Relaxed structures: F-43m ZnTe(110) on Fm-3m RbH(110)

1 cell of ZnTe(110) on 1 of RbH(110), with [1-10] along [1-10]; the film is strained by −2.1% and −2.1% in the plane and +1.6% along its normal. The learned potential PET-MAD placed the film on the substrate, for up to three pairs of terminations. DFT then relaxed up to 6 Å on each side of the interface, with the rest of the substrate held and the rest of the film rigid, and the same atoms of each slab alone.

The interface (9 H, 9 Rb, 9 Te and 9 Zn atoms), relaxed in r2SCAN+rVV10:
36
Lattice="4.2148 0 0 0 5.9607 0 0 0 50.4" pbc="T T F"
Rb 4.213 5.96 7.143
H 0.003 2.979 7.317
H 2.1 5.958 9.122
Rb 2.116 2.987 9.238
Rb 4.199 5.96 11.317
H 4.214 2.976 11.391
H 2.107 0 13.433
Rb 2.107 2.98 13.433
Rb 0 0 15.54
H 0 2.98 15.54
H 2.107 0 17.648
Rb 2.107 2.98 17.648
Rb 4.214 5.943 19.637
H 0.003 2.96 19.853
H 2.106 5.902 21.555
Rb 2.109 2.915 22.028
Rb 4.214 5.82 23.443
H 0.001 2.367 23.963
Zn 4.214 2.858 25.534
Te 2.107 4.376 25.692
Te 0.002 1.373 27.719
Zn 2.109 5.811 27.854
Zn 0.001 2.812 29.928
Te 2.108 4.338 29.99
Te 0.001 1.378 32.141
Zn 2.109 5.811 32.141
Zn 0.002 2.831 34.327
Te 2.108 4.359 34.327
Te 0.001 1.378 36.513
Zn 2.109 5.811 36.513
Zn 0.001 2.843 38.663
Te 2.108 4.378 38.717
Te 4.211 1.368 40.833
Zn 2.105 5.782 40.973
Zn 4.204 3.301 42.522
Te 2.098 4.533 43.279

The strained slab of F-43m ZnTe(110) alone (9 Te and 9 Zn atoms), relaxed in r2SCAN+rVV10:
18
Lattice="4.2148 0 0 0 5.9607 0 0 0 32" pbc="T T F"
Te 2.099 4.52 7.046
Zn 4.207 3.291 7.808
Zn 2.107 5.771 9.353
Te 4.214 1.358 9.496
Te 2.11 4.37 11.61
Zn 0.005 2.834 11.666
Te 0.002 1.365 13.816
Zn 2.11 5.798 13.816
Zn 0.003 2.818 16.002
Te 2.11 4.345 16.002
Te 0.002 1.365 18.188
Zn 2.11 5.798 18.187
Zn 0.002 2.83 20.337
Te 2.108 4.365 20.392
Te 4.212 1.355 22.508
Zn 2.106 5.769 22.648
Zn 4.205 3.288 24.197
Te 2.099 4.52 24.954
